Relaxed surfaces of TiRh4 (I4/m)

Miller indices refer to the conventional cell with roughly a = 6.1 Å, c = 3.9 Å. A slab's termination, or an adsorbate's site, needn't be the most stable one. Unless it was free, the lattice is the bulk crystal's, which may come from another functional.

A (121) slab (24 Rh and 6 Ti atoms), relaxed in r2SCAN:
30
Lattice="4.6676 0 0 -2.2522 6.7835 0 0 0 25.7819" pbc="T T F"
Rh 1.569 2.668 7.428
Rh -0.742 4.015 7.413
Rh 1.575 5.319 7.439
Rh -0.782 6.722 7.422
Ti 3.896 1.315 7.486
Ti 0.798 4.049 9.511
Rh 3.09 0.006 9.559
Rh 0.765 1.315 9.57
Rh 3.11 2.703 9.584
Rh -1.526 5.395 9.599
Ti 0.008 0.003 11.756
Rh 2.382 1.354 11.786
Rh 0.037 2.735 11.759
Rh 2.384 4.061 11.813
Rh 0.039 5.44 11.805
Rh 1.574 0.016 14.023
Rh 3.896 1.396 13.996
Ti 1.602 2.748 14.026
Rh -0.681 4.094 13.977
Rh 1.641 5.473 13.969
Rh 3.168 0.047 16.197
Rh 0.845 1.436 16.212
Rh 3.188 2.744 16.223
Rh 0.884 4.139 16.183
Ti -1.44 5.485 16.271
Ti 2.382 1.436 18.296
Rh 2.451 4.215 18.343
Rh 0.042 0.083 18.354
Rh 0.141 2.812 18.36
Rh 0.1 5.519 18.369

A (231) slab (56 Rh and 14 Ti atoms), relaxed in r2SCAN:
70
Lattice="4.6676 0 0 -1.2839 19.5727 0 0 0 25.4115" pbc="T T F"
Ti 3.362 19.517 7.647
Rh 0.964 18.21 7.739
Rh 1.629 8.404 7.815
Rh 3.329 16.868 8.045
Rh 3.972 7.159 8.098
Rh 1.681 5.827 8.327
Rh 1.009 15.591 8.31
Rh 3.993 4.557 8.633
Rh 3.334 14.302 8.637
Ti 1.648 3.23 8.952
Ti 0.99 12.973 8.994
Rh 3.957 1.921 9.186
Rh 3.251 11.679 9.22
Rh 1.61 0.641 9.365
Rh 0.93 10.343 9.485
Rh 3.27 9.078 9.737
Rh 2.608 18.846 9.781
Rh 0.231 17.473 10.127
Rh 0.869 7.669 10.152
Ti 3.234 6.356 10.33
Ti 2.567 16.127 10.346
Rh 0.857 5.042 10.743
Rh 0.212 14.834 10.718
Rh 2.535 13.458 11.021
Rh 3.196 3.694 11.054
Rh 0.859 2.412 11.333
Rh 0.197 12.191 11.323
Rh 3.197 1.067 11.634
Rh 2.508 10.834 11.603
Ti 0.17 9.531 11.889
Ti -0.425 19.332 11.881
Rh 2.455 8.214 12.224
Rh 1.812 17.992 12.261
Rh 0.131 6.879 12.593
Rh -0.503 16.682 12.587
Rh 2.447 5.578 12.818
Rh 1.798 15.348 12.825
Rh 0.124 4.244 13.187
Rh -0.517 14.038 13.15
Ti 2.408 2.926 13.522
Ti 1.719 12.698 13.53
Rh 0.071 1.623 13.809
Rh -0.618 11.391 13.777
Rh 2.382 0.266 14.088
Rh 1.72 10.045 14.078
Rh 4.05 8.764 14.358
Rh 3.428 18.572 14.39
Rh 1.722 7.415 14.669
Rh 1.082 17.196 14.693
Ti 4.012 6.101 15.081
Ti 3.395 15.903 15.066
Rh 1.709 4.789 15.259
Rh 1.064 14.557 15.284
Rh 3.355 13.184 15.63
Rh 3.976 3.379 15.674
Rh 1.648 2.114 15.926
Rh 0.968 11.816 16.047
Rh 3.996 0.779 16.192
Rh 3.289 10.537 16.226
Ti 0.305 19.057 16.417
Ti 0.931 9.227 16.46
Rh 3.253 7.9 16.779
Rh 2.628 17.728 16.775
Rh 0.898 6.63 17.085
Rh 0.286 16.439 17.101
Rh 3.274 5.298 17.313
Rh 2.633 15.162 17.366
Rh 0.95 4.053 17.596
Rh 0.33 13.82 17.672
Ti 2.6 12.513 17.765

A (312) slab (32 Rh and 8 Ti atoms), relaxed in r2SCAN:
40
Lattice="4.6676 0 0 1.4471 11.0395 0 0 0 24.2312" pbc="T T F"
Rh 3.876 4.391 7.549
Rh 2.318 6.634 7.458
Rh 5.482 8.791 7.478
Rh 3.79 10.858 7.493
Ti 0.769 2.186 7.604
Rh 1.529 4.365 8.646
Ti 3.054 8.773 8.646
Rh 4.655 0.019 8.658
Rh 3.057 2.154 8.669
Rh 4.672 6.574 8.723
Rh 0.754 2.194 10.124
Ti 3.858 4.4 10.054
Rh 2.314 6.613 10.084
Rh 5.355 8.798 10.095
Rh 3.79 11.016 10.075
Ti 4.653 0.005 11.402
Rh 1.5 4.41 11.415
Rh 3.077 2.22 11.47
Rh 4.647 6.631 11.461
Rh 3.026 8.802 11.474
Rh 2.272 0.015 12.77
Rh 0.753 2.237 12.816
Rh 3.843 4.427 12.761
Ti 2.266 6.641 12.829
Rh 5.341 8.884 12.757
Rh 4.606 0.033 14.147
Rh 1.498 4.452 14.107
Rh 3.012 8.888 14.136
Ti 3.061 2.246 14.178
Rh 4.577 6.67 14.156
Rh 2.248 0.072 15.508
Rh 0.723 2.282 15.585
Rh 3.862 4.493 15.562
Rh 2.265 6.628 15.573
Ti 5.313 8.913 15.586
Ti 1.483 4.461 16.627
Rh 3.044 2.256 16.682
Rh 4.577 6.828 16.738
Rh 4.601 0.013 16.774
Rh 2.885 8.895 16.753

A (211) slab (48 Rh and 12 Ti atoms), relaxed in r2SCAN:
60
Lattice="4.6676 0 0 -0.1632 13.5671 0 0 0 27.9455" pbc="T T F"
Ti 4.655 0.071 7.666
Rh 1.407 11.32 7.947
Rh 3.774 4.532 7.974
Rh 0.714 2.495 8.295
Rh 3.085 9.275 8.346
Rh 2.273 0.271 8.635
Rh 4.518 7.121 8.744
Rh 3.713 11.733 9.048
Rh 1.454 4.973 9.154
Ti 3.027 2.745 9.437
Ti 0.653 9.509 9.507
Rh 4.61 0.608 10.035
Rh 2.215 7.358 9.976
Rh 1.392 11.998 10.448
Rh 3.799 5.22 10.465
Rh 0.685 3.056 10.886
Rh 2.941 9.824 10.894
Rh 4.542 7.673 11.33
Rh 2.275 0.902 11.364
Ti 1.449 5.508 11.738
Ti 3.692 12.277 11.744
Rh 3.023 3.322 12.219
Rh 0.608 10.114 12.22
Rh 2.2 7.945 12.632
Rh 4.622 1.195 12.691
Rh 3.744 5.789 13.093
Rh 1.319 12.572 13.085
Rh 0.672 3.65 13.488
Rh 2.926 10.435 13.493
Ti 2.248 1.469 13.969
Ti 4.509 8.251 13.976
Rh 1.417 6.07 14.457
Rh 3.667 12.852 14.452
Rh 3.013 3.931 14.852
Rh 0.607 10.715 14.861
Rh 4.556 1.775 15.314
Rh 2.135 8.525 15.254
Rh 3.733 6.397 15.727
Rh 1.318 13.173 15.726
Ti 0.64 4.212 16.208
Ti 2.902 11.01 16.202
Rh 2.215 2.047 16.616
Rh 4.482 8.818 16.582
Rh 1.404 6.664 17.06
Rh 3.652 13.463 17.052
Rh 2.957 4.5 17.481
Rh 0.533 11.289 17.497
Rh 2.147 9.112 17.911
Rh 4.541 2.362 17.97
Ti 1.436 0.211 18.438
Ti 3.73 6.975 18.509
Rh 0.635 4.747 18.792
Rh 2.88 11.554 18.898
Rh 2.239 2.599 19.201
Rh 4.484 9.449 19.31
Rh 3.671 0.445 19.6
Rh 1.375 7.225 19.65
Rh 2.983 5.188 19.971
Rh 0.518 11.967 19.998
Ti 2.102 9.649 20.279
